Relaxed structures from a DFT study of the etch step (*Si)2(*SiH)Si(NH2) + H2O(g) + H2O(g) → (*Si)(*SiH)Si(NH2)(OH) + *SiH + H2O(g) (H2O breaking the Si-Si back bond, with a second H2O as the proton's relay) on Si(100)-(2×1), with one NH2 and one H on each dimer, and every NH2 on the same side of the row

They can include metastable forms, forms that only their symmetry keeps from distorting, and reference structures, such as a clean host or a free molecule. Many lattices were held, and may come from another functional. Learned potentials proposed many of the starting structures, and made any amorphous part.

A slab (32 H, 4 N, 2 O and 56 Si atoms), relaxed in r2SCAN+rVV10 with the first 32 atoms held:
94
Lattice="10.8715 0 0 0 10.8715 0 0 0 27.5" pbc="T T F"
H 0.806 0.806 6.005
H 6.239 0.804 6
H 1.912 1.912 6.005
H 7.35 1.914 6
H 3.524 3.524 6.005
H 8.957 3.522 6
H 4.63 4.63 6.005
H 10.068 4.632 6
H 0.804 6.239 6
H 6.242 6.242 6.005
H 7.348 7.348 6.005
H 1.914 7.35 6
H 3.522 8.957 6
H 8.959 8.959 6.005
H 4.632 10.068 6
H 10.066 10.066 6.005
Si 0 0 6.928
Si 5.436 0 6.928
Si 2.718 2.718 6.928
Si 8.154 2.718 6.928
Si 0 5.436 6.928
Si 5.436 5.436 6.928
Si 2.718 8.154 6.928
Si 8.154 8.154 6.928
Si 4.077 1.359 8.287
Si 9.513 1.359 8.287
Si 1.359 4.077 8.287
Si 6.795 4.077 8.287
Si 4.077 6.795 8.287
Si 9.513 6.795 8.287
Si 1.359 9.513 8.287
Si 6.795 9.513 8.287
Si 8.129 0.024 9.641
Si 5.458 2.698 9.641
Si 10.849 2.741 9.639
Si 8.171 5.417 9.643
Si 2.696 5.46 9.643
Si 0.026 8.131 9.641
Si 5.411 8.176 9.642
Si 2.743 10.843 9.641
Si 1.359 1.355 10.908
Si 4.08 4.081 10.919
Si 6.786 6.795 10.923
Si 9.514 9.513 10.911
Si 6.79 1.359 11.077
Si 9.512 4.078 11.072
Si 1.367 6.803 11.082
Si 4.075 9.505 11.083
Si 2.727 2.705 12.219
Si 8.156 8.155 12.226
Si 0.003 10.87 12.228
Si 5.43 5.438 12.253
Si 8.158 2.716 12.468
Si 0.007 5.436 12.463
Si 2.729 8.146 12.501
Si 5.437 10.861 12.474
Si 9.593 1.294 13.71
Si 4.007 1.423 13.714
Si 1.443 4.001 13.691
Si 6.731 4.143 13.72
Si 9.439 6.857 13.706
Si 6.877 9.441 13.718
Si 1.292 9.595 13.724
Si 4.148 6.708 13.771
Si 2.202 0.526 14.939
Si 0.506 2.244 14.946
Si 4.942 3.208 14.923
Si 7.652 5.943 14.931
Si 10.35 8.664 14.903
Si 8.673 10.385 14.949
Si 3.209 4.893 14.97
Si 5.946 7.661 14.962
H 2.569 0.156 16.342
H 5.313 2.814 16.317
H 8.052 5.573 16.325
H 10.683 8.303 16.323
N 0.186 2.796 16.576
H 10.409 3.575 16.639
N 2.669 5.26 16.594
N 5.488 8.06 16.608
H 1.831 8.504 16.582
N 8.433 10.842 16.614
H 4.498 8.306 16.715
H 7.757 0.69 16.835
H 2.448 7.083 16.754
O 2.64 8.049 16.839
H 1.96 4.609 16.927
H 6.064 8.763 17.057
H 10.742 2.076 17.218
H 3.447 5.283 17.264
H 8.434 10.125 17.327
H 5.417 6.509 17.582
O 5.257 5.614 17.976
H 5.281 5.751 18.927

A slab (32 H, 4 N, 2 O and 56 Si atoms), relaxed in r2SCAN+rVV10 with the first 32 atoms held:
94
Lattice="10.8715 0 0 0 10.8715 0 0 0 27.5" pbc="T T F"
H 0.806 0.806 6.005
H 6.239 0.804 6
H 1.912 1.912 6.005
H 7.35 1.914 6
H 3.524 3.524 6.005
H 8.957 3.522 6
H 4.63 4.63 6.005
H 10.068 4.632 6
H 0.804 6.239 6
H 6.242 6.242 6.005
H 7.348 7.348 6.005
H 1.914 7.35 6
H 3.522 8.957 6
H 8.959 8.959 6.005
H 4.632 10.068 6
H 10.066 10.066 6.005
Si 0 0 6.928
Si 5.436 0 6.928
Si 2.718 2.718 6.928
Si 8.154 2.718 6.928
Si 0 5.436 6.928
Si 5.436 5.436 6.928
Si 2.718 8.154 6.928
Si 8.154 8.154 6.928
Si 4.077 1.359 8.287
Si 9.513 1.359 8.287
Si 1.359 4.077 8.287
Si 6.795 4.077 8.287
Si 4.077 6.795 8.287
Si 9.513 6.795 8.287
Si 1.359 9.513 8.287
Si 6.795 9.513 8.287
Si 2.729 0.015 9.633
Si 8.124 0.023 9.638
Si 5.441 2.694 9.641
Si 2.693 5.452 9.645
Si 0.021 8.111 9.639
Si 5.418 8.172 9.633
Si 10.858 2.743 9.654
Si 8.203 5.408 9.653
Si 4.043 4.051 10.931
Si 6.802 6.784 10.908
Si 9.5 9.491 10.893
Si 1.372 1.39 10.958
Si 4.085 9.557 11.018
Si 6.778 1.36 11.068
Si 9.563 4.089 11.117
Si 1.362 6.783 11.088
Si 5.432 5.406 12.194
Si 8.149 8.143 12.237
Si 10.865 10.843 12.186
Si 2.72 2.734 12.347
Si 8.14 2.726 12.439
Si 2.713 8.233 12.378
Si 5.432 10.853 12.472
Si 0.088 5.413 12.584
Si 4.18 6.837 13.536
Si 9.535 1.239 13.616
Si 6.705 4.136 13.702
Si 9.447 6.854 13.718
Si 6.855 9.425 13.738
Si 1.283 9.591 13.693
Si 4.005 1.37 13.763
Si 1.486 3.961 13.97
H 3.24 5.969 14.289
Si 0.363 2.132 14.926
Si 7.641 5.929 14.902
Si 5.914 7.605 14.919
Si 10.345 8.673 14.895
Si 8.652 10.381 14.924
Si 2.15 0.494 14.963
Si 5.083 3.047 15.008
Si 3.133 4.165 15.808
H 5.731 2.466 16.235
H 2.476 0.036 16.344
H 7.982 5.567 16.317
H 10.685 8.328 16.318
N 10.64 2.505 16.537
H 4.149 6.136 16.537
N 5.307 7.681 16.549
N 8.405 0.049 16.574
H 10.207 3.416 16.64
H 7.64 0.702 16.713
O 3.357 5.564 16.658
H 4.469 8.235 16.739
H 1.737 8.588 16.772
H 10.001 1.797 16.897
N 2.614 2.976 16.927
H 2.455 7.245 17.019
O 2.54 8.206 17.142
H 1.633 2.809 17.153
H 5.965 7.752 17.314
H 8.346 10.199 17.283
H 3.228 2.746 17.697

A slab (32 H, 4 N, 2 O and 56 Si atoms), relaxed in r2SCAN+rVV10 with the first 32 atoms held:
94
Lattice="10.8715 0 0 0 10.8715 0 0 0 27.5" pbc="T T F"
H 0.806 0.806 6.005
H 6.239 0.804 6
H 1.912 1.912 6.005
H 7.35 1.914 6
H 3.524 3.524 6.005
H 8.957 3.522 6
H 4.63 4.63 6.005
H 10.068 4.632 6
H 0.804 6.239 6
H 6.242 6.242 6.005
H 7.348 7.348 6.005
H 1.914 7.35 6
H 3.522 8.957 6
H 8.959 8.959 6.005
H 4.632 10.068 6
H 10.066 10.066 6.005
Si 0 0 6.928
Si 5.436 0 6.928
Si 2.718 2.718 6.928
Si 8.154 2.718 6.928
Si 0 5.436 6.928
Si 5.436 5.436 6.928
Si 2.718 8.154 6.928
Si 8.154 8.154 6.928
Si 4.077 1.359 8.287
Si 9.513 1.359 8.287
Si 1.359 4.077 8.287
Si 6.795 4.077 8.287
Si 4.077 6.795 8.287
Si 9.513 6.795 8.287
Si 1.359 9.513 8.287
Si 6.795 9.513 8.287
Si 8.129 0.023 9.64
Si 5.453 2.695 9.641
Si 10.851 2.743 9.642
Si 8.18 5.416 9.642
Si 2.694 5.456 9.644
Si 0.021 8.126 9.64
Si 5.413 8.177 9.641
Si 2.741 10.853 9.642
Si 1.367 1.369 10.919
Si 4.069 4.07 10.921
Si 6.799 6.799 10.914
Si 9.507 9.505 10.91
Si 6.789 1.358 11.075
Si 9.522 4.085 11.08
Si 1.351 6.785 11.081
Si 4.077 9.514 11.075
Si 5.448 5.425 12.216
Si 8.15 8.158 12.243
Si 0.01 10.859 12.207
Si 2.712 2.724 12.263
Si 8.159 2.719 12.456
Si 0.009 5.427 12.506
Si 2.718 8.145 12.461
Si 5.438 10.864 12.48
Si 9.599 1.286 13.672
Si 4.01 1.423 13.729
Si 6.728 4.139 13.708
Si 4.154 6.71 13.687
Si 9.436 6.868 13.731
Si 6.864 9.442 13.741
Si 1.295 9.583 13.704
Si 1.439 4.008 13.784
Si 2.206 0.499 14.931
Si 4.946 3.216 14.931
Si 7.634 5.94 14.93
Si 5.917 7.63 14.946
Si 10.355 8.688 14.912
Si 8.672 10.407 14.938
Si 0.482 2.198 14.958
Si 3.26 4.948 14.972
H 2.568 0.088 16.325
H 5.359 2.85 16.321
H 7.986 5.582 16.341
H 10.716 8.355 16.332
N 8.431 0.087 16.586
N 0.042 2.584 16.609
O 0.084 5.469 16.6
N 2.884 5.516 16.586
H 1.053 5.666 16.638
H 10.518 6.326 16.58
N 5.383 7.896 16.595
H 7.731 0.812 16.708
H 10.612 3.552 16.743
H 4.759 8.681 16.745
H 3.51 6.258 16.892
H 10.239 1.937 17.011
H 2.885 4.758 17.274
H 6.095 7.899 17.315
H 8.283 10.246 17.29
H 1.618 2.687 17.466
O 2.551 2.881 17.748
H 2.733 2.284 18.478

A slab (32 H, 4 N, 2 O and 56 Si atoms), relaxed in r2SCAN+rVV10 with the first 32 atoms held:
94
Lattice="10.8715 0 0 0 10.8715 0 0 0 27.5" pbc="T T F"
H 0.806 0.806 6.005
H 6.239 0.804 6
H 1.912 1.912 6.005
H 7.35 1.914 6
H 3.524 3.524 6.005
H 8.957 3.522 6
H 4.63 4.63 6.005
H 10.068 4.632 6
H 0.804 6.239 6
H 6.242 6.242 6.005
H 7.348 7.348 6.005
H 1.914 7.35 6
H 3.522 8.957 6
H 8.959 8.959 6.005
H 4.632 10.068 6
H 10.066 10.066 6.005
Si 0 0 6.928
Si 5.436 0 6.928
Si 2.718 2.718 6.928
Si 8.154 2.718 6.928
Si 0 5.436 6.928
Si 5.436 5.436 6.928
Si 2.718 8.154 6.928
Si 8.154 8.154 6.928
Si 4.077 1.359 8.287
Si 9.513 1.359 8.287
Si 1.359 4.077 8.287
Si 6.795 4.077 8.287
Si 4.077 6.795 8.287
Si 9.513 6.795 8.287
Si 1.359 9.513 8.287
Si 6.795 9.513 8.287
Si 8.131 0.022 9.64
Si 5.453 2.698 9.643
Si 10.85 2.743 9.642
Si 8.178 5.415 9.641
Si 2.695 5.457 9.643
Si 0.025 8.125 9.641
Si 5.413 8.177 9.642
Si 2.74 10.852 9.641
Si 1.364 1.365 10.917
Si 4.071 4.077 10.925
Si 6.797 6.797 10.916
Si 9.512 9.506 10.908
Si 6.792 1.36 11.073
Si 9.52 4.085 11.079
Si 1.356 6.785 11.082
Si 4.073 9.512 11.075
Si 5.442 5.435 12.231
Si 8.16 8.149 12.235
Si 0.008 10.86 12.214
Si 2.711 2.724 12.253
Si 8.16 2.718 12.459
Si 0.009 5.427 12.5
Si 2.722 8.141 12.472
Si 5.437 10.866 12.47
Si 9.598 1.287 13.683
Si 4.01 1.425 13.716
Si 6.731 4.142 13.71
Si 4.166 6.729 13.721
Si 9.445 6.866 13.732
Si 6.875 9.448 13.714
Si 1.288 9.574 13.709
Si 1.435 4.002 13.77
Si 2.207 0.497 14.913
Si 4.937 3.223 14.921
Si 7.646 5.938 14.927
Si 10.347 8.687 14.923
Si 8.66 10.408 14.94
Si 0.49 2.196 14.963
Si 3.244 4.952 14.961
Si 5.967 7.661 14.957
H 2.58 0.115 16.316
H 5.329 2.847 16.319
H 7.986 5.577 16.339
H 10.714 8.351 16.339
O 0.016 5.437 16.479
N 8.364 0.077 16.576
N 0.093 2.564 16.625
N 2.813 5.474 16.578
H 0.988 5.609 16.567
N 5.72 8.125 16.621
H 7.797 0.914 16.657
H 10.455 6.268 16.696
H 10.636 3.521 16.773
H 5.069 8.869 16.836
H 3.317 6.284 16.92
H 10.336 1.896 17.062
H 7.988 10.247 17.206
H 2.847 4.713 17.264
H 5.683 7.405 17.329
H 1.686 2.686 17.525
H 3.143 2.169 17.667
O 2.574 2.906 17.908

A slab (32 H, 4 N, 2 O and 56 Si atoms), relaxed in r2SCAN+rVV10 with the first 32 atoms held:
94
Lattice="10.8715 0 0 0 10.8715 0 0 0 27.5" pbc="T T F"
H 0.806 0.806 6.005
H 6.239 0.804 6
H 1.912 1.912 6.005
H 7.35 1.914 6
H 3.524 3.524 6.005
H 8.957 3.522 6
H 4.63 4.63 6.005
H 10.068 4.632 6
H 0.804 6.239 6
H 6.242 6.242 6.005
H 7.348 7.348 6.005
H 1.914 7.35 6
H 3.522 8.957 6
H 8.959 8.959 6.005
H 4.632 10.068 6
H 10.066 10.066 6.005
Si 0 0 6.928
Si 5.436 0 6.928
Si 2.718 2.718 6.928
Si 8.154 2.718 6.928
Si 0 5.436 6.928
Si 5.436 5.436 6.928
Si 2.718 8.154 6.928
Si 8.154 8.154 6.928
Si 4.077 1.359 8.287
Si 9.513 1.359 8.287
Si 1.359 4.077 8.287
Si 6.795 4.077 8.287
Si 4.077 6.795 8.287
Si 9.513 6.795 8.287
Si 1.359 9.513 8.287
Si 6.795 9.513 8.287
Si 8.131 0.023 9.639
Si 5.453 2.701 9.643
Si 10.848 2.743 9.642
Si 8.175 5.415 9.643
Si 2.695 5.458 9.642
Si 0.026 8.126 9.64
Si 5.413 8.176 9.642
Si 2.74 10.848 9.641
Si 1.362 1.361 10.914
Si 4.071 4.08 10.925
Si 6.794 6.796 10.92
Si 9.515 9.509 10.907
Si 6.793 1.362 11.07
Si 9.515 4.083 11.078
Si 1.358 6.788 11.082
Si 4.074 9.509 11.078
Si 2.712 2.718 12.241
Si 5.434 5.44 12.244
Si 8.17 8.147 12.23
Si 0.002 10.867 12.22
Si 8.158 2.714 12.464
Si 0.011 5.424 12.489
Si 2.723 8.141 12.479
Si 5.438 10.87 12.465
Si 9.6 1.296 13.699
Si 4.008 1.424 13.711
Si 1.433 3.994 13.747
Si 6.728 4.142 13.715
Si 4.148 6.721 13.749
Si 9.45 6.856 13.727
Si 6.885 9.454 13.699
Si 1.295 9.584 13.707
Si 2.202 0.513 14.914
Si 4.933 3.216 14.925
Si 7.645 5.942 14.92
Si 5.965 7.671 14.923
Si 10.355 8.678 14.908
Si 8.676 10.396 14.941
Si 0.494 2.215 14.984
Si 3.225 4.927 14.977
H 2.581 0.135 16.314
H 5.313 2.837 16.325
H 7.974 5.598 16.339
H 10.709 8.362 16.335
O 10.84 5.466 16.442
H 0.955 5.479 16.545
N 0.148 2.614 16.624
N 2.763 5.387 16.593
N 5.586 8.238 16.557
N 8.419 10.858 16.601
H 10.548 6.342 16.711
H 2.286 8.902 16.676
H 7.795 0.749 16.826
H 10.686 3.558 16.806
H 3.765 8.45 16.831
H 6.112 9.059 16.835
H 2.864 6.368 16.867
O 2.839 8.23 17.087
H 10.504 1.925 17.158
H 5.67 7.543 17.292
H 8.428 10.164 17.335
H 2.952 4.752 17.357

A slab (32 H, 4 N, 2 O and 56 Si atoms), relaxed in r2SCAN+rVV10 with the first 32 atoms held:
94
Lattice="10.8715 0 0 0 10.8715 0 0 0 27.5" pbc="T T F"
H 0.806 0.806 6.005
H 6.239 0.804 6
H 1.912 1.912 6.005
H 7.35 1.914 6
H 3.524 3.524 6.005
H 8.957 3.522 6
H 4.63 4.63 6.005
H 10.068 4.632 6
H 0.804 6.239 6
H 6.242 6.242 6.005
H 7.348 7.348 6.005
H 1.914 7.35 6
H 3.522 8.957 6
H 8.959 8.959 6.005
H 4.632 10.068 6
H 10.066 10.066 6.005
Si 0 0 6.928
Si 5.436 0 6.928
Si 2.718 2.718 6.928
Si 8.154 2.718 6.928
Si 0 5.436 6.928
Si 5.436 5.436 6.928
Si 2.718 8.154 6.928
Si 8.154 8.154 6.928
Si 4.077 1.359 8.287
Si 9.513 1.359 8.287
Si 1.359 4.077 8.287
Si 6.795 4.077 8.287
Si 4.077 6.795 8.287
Si 9.513 6.795 8.287
Si 1.359 9.513 8.287
Si 6.795 9.513 8.287
Si 8.131 0.023 9.642
Si 5.459 2.698 9.64
Si 10.849 2.74 9.64
Si 8.172 5.415 9.643
Si 2.695 5.462 9.643
Si 0.025 8.132 9.64
Si 5.411 8.176 9.643
Si 2.742 10.844 9.64
Si 1.357 1.351 10.91
Si 4.08 4.081 10.916
Si 6.788 6.795 10.921
Si 9.517 9.514 10.915
Si 6.793 1.36 11.076
Si 9.512 4.077 11.073
Si 1.364 6.803 11.082
Si 4.073 9.506 11.083
Si 2.729 2.702 12.214
Si 5.433 5.436 12.248
Si 8.162 8.149 12.225
Si 0.007 10.865 12.238
Si 8.162 2.711 12.471
Si 0.003 5.438 12.465
Si 2.723 8.15 12.5
Si 5.437 10.864 12.471
Si 9.595 1.289 13.721
Si 4.004 1.421 13.714
Si 1.44 3.996 13.679
Si 6.733 4.142 13.717
Si 9.445 6.865 13.716
Si 6.885 9.446 13.705
Si 1.29 9.589 13.742
Si 4.15 6.713 13.759
Si 2.209 0.52 14.95
Si 0.516 2.242 14.947
Si 4.934 3.216 14.914
Si 7.646 5.946 14.924
Si 5.949 7.68 14.948
Si 10.364 8.654 14.94
Si 3.199 4.903 14.953
Si 8.678 10.373 14.958
H 5.303 2.838 16.316
H 8.027 5.573 16.325
H 10.699 8.283 16.347
H 2.586 0.17 16.352
N 2.596 5.28 16.549
N 5.501 8.28 16.527
N 0.209 2.807 16.577
H 10.394 3.552 16.645
N 8.399 10.83 16.615
H 3.454 8.385 16.729
H 7.744 0.697 16.834
H 2.373 7.272 16.771
H 5.99 9.116 16.824
H 1.888 4.617 16.863
H 10.823 2.084 17.241
O 2.622 8.129 17.174
H 3.284 5.393 17.293
H 5.437 7.631 17.309
H 8.406 10.123 17.337
H 3.564 7.28 18.424
O 4.258 6.66 18.754
H 4.18 6.646 19.711

A slab (30 H, 4 N, 1 O and 56 Si atoms), relaxed in r2SCAN+rVV10 with the first 32 atoms held:
91
Lattice="10.8715 0 0 0 10.8715 0 0 0 27.5" pbc="T T F"
H 0.806 0.806 6.005
H 6.239 0.804 6
H 1.912 1.912 6.005
H 7.35 1.914 6
H 3.524 3.524 6.005
H 8.957 3.522 6
H 4.63 4.63 6.005
H 10.068 4.632 6
H 0.804 6.239 6
H 6.242 6.242 6.005
H 7.348 7.348 6.005
H 1.914 7.35 6
H 3.522 8.957 6
H 8.959 8.959 6.005
H 4.632 10.068 6
H 10.066 10.066 6.005
Si 0 0 6.928
Si 5.436 0 6.928
Si 2.718 2.718 6.928
Si 8.154 2.718 6.928
Si 0 5.436 6.928
Si 5.436 5.436 6.928
Si 2.718 8.154 6.928
Si 8.154 8.154 6.928
Si 4.077 1.359 8.287
Si 9.513 1.359 8.287
Si 1.359 4.077 8.287
Si 6.795 4.077 8.287
Si 4.077 6.795 8.287
Si 9.513 6.795 8.287
Si 1.359 9.513 8.287
Si 6.795 9.513 8.287
Si 8.13 0.028 9.639
Si 5.455 2.709 9.644
Si 10.851 2.737 9.634
Si 8.145 5.429 9.635
Si 2.7 5.46 9.644
Si 0.037 8.129 9.639
Si 2.753 10.826 9.646
Si 5.412 8.171 9.654
Si 1.37 1.345 10.895
Si 4.088 4.099 10.932
Si 9.524 9.515 10.895
Si 9.475 4.074 11.028
Si 6.769 6.788 10.956
Si 6.79 1.369 11.072
Si 1.373 6.794 11.086
Si 4.076 9.481 11.114
Si 2.733 2.703 12.2
Si 8.168 8.169 12.213
Si 0.024 10.856 12.216
Si 5.424 5.427 12.32
Si 10.809 5.441 12.396
Si 5.435 0.016 12.47
Si 8.162 2.724 12.464
Si 2.743 8.094 12.555
Si 1.317 3.949 13.566
Si 9.618 1.297 13.68
Si 4.006 1.455 13.72
Si 9.446 6.879 13.699
Si 6.933 9.511 13.684
Si 1.311 9.588 13.722
Si 6.763 4.139 13.762
Si 4.196 6.695 13.893
H 2.263 4.879 14.249
Si 2.208 0.532 14.921
Si 0.482 2.239 14.948
Si 7.681 5.975 14.948
Si 6.035 7.746 14.907
Si 10.381 8.668 14.916
Si 8.716 10.41 14.944
Si 5.052 3.119 15.018
Si 3.908 5.106 15.743
H 1.521 5.178 16.236
H 2.584 0.159 16.323
H 5.604 2.495 16.265
H 8.084 5.655 16.349
H 10.731 8.292 16.325
N 10.787 2.755 16.499
N 8.437 0.034 16.596
N 2.43 5.01 16.639
N 5.587 8.162 16.58
H 4.781 8.776 16.649
H 7.676 0.677 16.783
O 5.008 5.512 16.903
H 10.159 2.117 16.974
H 5.195 6.48 17.01
H 0.604 3.135 17.138
H 6.335 8.579 17.124
H 8.506 10.217 17.332
H 2.5 5.391 17.574

A slab (30 H, 4 N, 1 O and 56 Si atoms), relaxed in r2SCAN+rVV10 with the first 32 atoms held:
91
Lattice="10.8715 0 0 0 10.8715 0 0 0 27.5" pbc="T T F"
H 0.806 0.806 6.005
H 6.239 0.804 6
H 1.912 1.912 6.005
H 7.35 1.914 6
H 3.524 3.524 6.005
H 8.957 3.522 6
H 4.63 4.63 6.005
H 10.068 4.632 6
H 0.804 6.239 6
H 6.242 6.242 6.005
H 7.348 7.348 6.005
H 1.914 7.35 6
H 3.522 8.957 6
H 8.959 8.959 6.005
H 4.632 10.068 6
H 10.066 10.066 6.005
Si 0 0 6.928
Si 5.436 0 6.928
Si 2.718 2.718 6.928
Si 8.154 2.718 6.928
Si 0 5.436 6.928
Si 5.436 5.436 6.928
Si 2.718 8.154 6.928
Si 8.154 8.154 6.928
Si 4.077 1.359 8.287
Si 9.513 1.359 8.287
Si 1.359 4.077 8.287
Si 6.795 4.077 8.287
Si 4.077 6.795 8.287
Si 9.513 6.795 8.287
Si 1.359 9.513 8.287
Si 6.795 9.513 8.287
Si 8.128 0.029 9.639
Si 5.454 2.709 9.641
Si 10.856 2.735 9.632
Si 8.144 5.428 9.634
Si 2.7 5.462 9.645
Si 0.039 8.127 9.636
Si 5.411 8.171 9.654
Si 2.751 10.827 9.651
Si 1.374 1.353 10.906
Si 4.092 4.102 10.932
Si 9.527 9.514 10.888
Si 9.48 4.072 11.018
Si 6.768 6.787 10.956
Si 6.782 1.368 11.07
Si 1.376 6.8 11.089
Si 4.072 9.476 11.118
Si 2.737 2.722 12.213
Si 8.168 8.172 12.205
Si 0.024 10.853 12.212
Si 5.424 5.428 12.325
Si 8.168 2.718 12.447
Si 10.808 5.443 12.386
Si 5.425 0.016 12.471
Si 2.748 8.089 12.572
Si 1.313 3.97 13.575
Si 9.601 1.281 13.67
Si 4.005 1.463 13.732
Si 6.782 4.136 13.745
Si 9.45 6.882 13.686
Si 6.927 9.509 13.673
Si 1.307 9.591 13.729
Si 4.186 6.667 13.919
H 2.194 4.884 14.353
Si 2.194 0.543 14.937
Si 0.471 2.24 14.919
Si 7.685 5.98 14.932
Si 6.029 7.747 14.895
Si 10.38 8.662 14.915
Si 8.709 10.394 14.941
Si 5.105 3.098 15.019
Si 3.979 5.071 15.796
H 5.681 2.453 16.245
H 2.556 0.18 16.345
H 8.106 5.65 16.329
H 10.722 8.285 16.323
N 0.102 2.822 16.525
H 10.295 3.576 16.559
H 1.773 4.346 16.558
N 5.597 8.19 16.564
H 4.747 8.741 16.638
N 8.443 10.86 16.598
N 2.548 4.972 16.737
H 7.734 0.676 16.818
O 5.118 5.54 16.89
H 5.279 6.513 16.997
H 6.325 8.68 17.072
H 10.685 2.11 17.187
H 8.515 10.168 17.33
H 2.745 5.008 17.73

A slab (30 H, 4 N, 1 O and 56 Si atoms), relaxed in r2SCAN+rVV10 with the first 32 atoms held:
91
Lattice="10.8715 0 0 0 10.8715 0 0 0 27.5" pbc="T T F"
H 0.806 0.806 6.005
H 6.239 0.804 6
H 1.912 1.912 6.005
H 7.35 1.914 6
H 3.524 3.524 6.005
H 8.957 3.522 6
H 4.63 4.63 6.005
H 10.068 4.632 6
H 0.804 6.239 6
H 6.242 6.242 6.005
H 7.348 7.348 6.005
H 1.914 7.35 6
H 3.522 8.957 6
H 8.959 8.959 6.005
H 4.632 10.068 6
H 10.066 10.066 6.005
Si 0 0 6.928
Si 5.436 0 6.928
Si 2.718 2.718 6.928
Si 8.154 2.718 6.928
Si 0 5.436 6.928
Si 5.436 5.436 6.928
Si 2.718 8.154 6.928
Si 8.154 8.154 6.928
Si 4.077 1.359 8.287
Si 9.513 1.359 8.287
Si 1.359 4.077 8.287
Si 6.795 4.077 8.287
Si 4.077 6.795 8.287
Si 9.513 6.795 8.287
Si 1.359 9.513 8.287
Si 6.795 9.513 8.287
Si 8.129 0.028 9.639
Si 5.455 2.711 9.643
Si 10.854 2.735 9.633
Si 8.143 5.426 9.633
Si 2.701 5.462 9.646
Si 0.04 8.128 9.637
Si 5.411 8.171 9.654
Si 2.75 10.826 9.65
Si 1.371 1.35 10.905
Si 4.095 4.106 10.935
Si 9.527 9.513 10.89
Si 9.478 4.072 11.021
Si 6.767 6.785 10.952
Si 6.784 1.369 11.07
Si 1.379 6.8 11.09
Si 4.068 9.474 11.118
Si 2.739 2.718 12.206
Si 8.172 8.161 12.198
Si 0.021 10.855 12.218
Si 5.42 5.44 12.331
Si 10.809 5.443 12.383
Si 5.429 0.009 12.465
Si 8.165 2.719 12.455
Si 2.746 8.09 12.579
Si 1.319 3.971 13.564
Si 9.604 1.286 13.681
Si 4.002 1.451 13.723
Si 6.783 4.151 13.746
Si 9.454 6.88 13.687
Si 6.932 9.496 13.655
Si 1.297 9.586 13.733
Si 4.219 6.711 13.933
H 2.206 4.888 14.333
Si 2.198 0.534 14.934
Si 0.489 2.24 14.914
Si 7.69 5.989 14.941
Si 10.363 8.668 14.92
Si 8.687 10.405 14.936
Si 5.091 3.101 14.999
Si 6.062 7.781 14.966
Si 3.97 5.076 15.747
H 2.56 0.186 16.345
H 5.649 2.496 16.258
H 8.131 5.62 16.323
H 10.72 8.28 16.32
N 0.16 2.817 16.534
N 8.348 0.02 16.574
H 10.335 3.553 16.595
N 5.856 8.467 16.556
H 5.479 9.407 16.582
H 7.869 0.907 16.682
H 1.893 4.156 16.656
N 2.66 4.802 16.817
O 5.119 5.723 16.797
H 7.877 10.19 17.137
H 10.799 2.101 17.214
H 5.385 7.872 17.225
H 2.37 5.564 17.416
H 5.21 5.197 17.601

A slab (30 H, 4 N, 1 O and 56 Si atoms), relaxed in r2SCAN+rVV10 with the first 32 atoms held:
91
Lattice="10.8715 0 0 0 10.8715 0 0 0 27.5" pbc="T T F"
H 0.806 0.806 6.005
H 6.239 0.804 6
H 1.912 1.912 6.005
H 7.35 1.914 6
H 3.524 3.524 6.005
H 8.957 3.522 6
H 4.63 4.63 6.005
H 10.068 4.632 6
H 0.804 6.239 6
H 6.242 6.242 6.005
H 7.348 7.348 6.005
H 1.914 7.35 6
H 3.522 8.957 6
H 8.959 8.959 6.005
H 4.632 10.068 6
H 10.066 10.066 6.005
Si 0 0 6.928
Si 5.436 0 6.928
Si 2.718 2.718 6.928
Si 8.154 2.718 6.928
Si 0 5.436 6.928
Si 5.436 5.436 6.928
Si 2.718 8.154 6.928
Si 8.154 8.154 6.928
Si 4.077 1.359 8.287
Si 9.513 1.359 8.287
Si 1.359 4.077 8.287
Si 6.795 4.077 8.287
Si 4.077 6.795 8.287
Si 9.513 6.795 8.287
Si 1.359 9.513 8.287
Si 6.795 9.513 8.287
Si 8.131 0.028 9.639
Si 5.462 2.708 9.64
Si 10.854 2.735 9.633
Si 8.138 5.427 9.634
Si 2.7 5.463 9.643
Si 0.039 8.134 9.639
Si 5.41 8.17 9.655
Si 2.749 10.822 9.652
Si 1.369 1.347 10.905
Si 4.103 4.108 10.921
Si 9.53 9.524 10.898
Si 9.471 4.069 11.018
Si 6.762 6.784 10.958
Si 6.789 1.366 11.072
Si 1.378 6.805 11.086
Si 4.066 9.469 11.121
Si 2.755 2.714 12.182
Si 8.172 8.163 12.196
Si 0.018 10.868 12.238
Si 5.408 5.439 12.336
Si 10.804 5.446 12.368
Si 5.432 0.006 12.461
Si 8.168 2.716 12.464
Si 2.744 8.083 12.588
Si 1.333 3.977 13.516
Si 9.603 1.297 13.723
Si 4.017 1.459 13.71
Si 6.773 4.144 13.743
Si 9.464 6.89 13.684
Si 6.932 9.494 13.655
Si 1.299 9.587 13.739
Si 4.197 6.681 13.955
H 2.211 4.899 14.287
Si 2.217 0.537 14.922
Si 0.535 2.263 14.897
Si 7.686 5.993 14.911
Si 10.366 8.672 14.934
Si 5.09 3.099 15.015
Si 6.033 7.784 14.955
Si 8.68 10.399 14.954
Si 3.947 5.062 15.812
H 5.669 2.453 16.241
H 2.575 0.208 16.338
H 8.097 5.625 16.309
H 10.721 8.272 16.33
N 0.37 2.945 16.509
H 1.898 4.196 16.527
N 8.328 -0.001 16.59
H 10.524 3.656 16.611
N 5.817 8.446 16.552
H 5.498 9.407 16.585
H 7.844 0.881 16.712
O 2.566 4.894 16.676
H 5.971 5.578 17.03
N 4.964 5.641 17.1
H 5.273 7.861 17.179
H 7.882 10.161 17.162
H 0.272 2.283 17.272
H 4.659 5.32 18.012
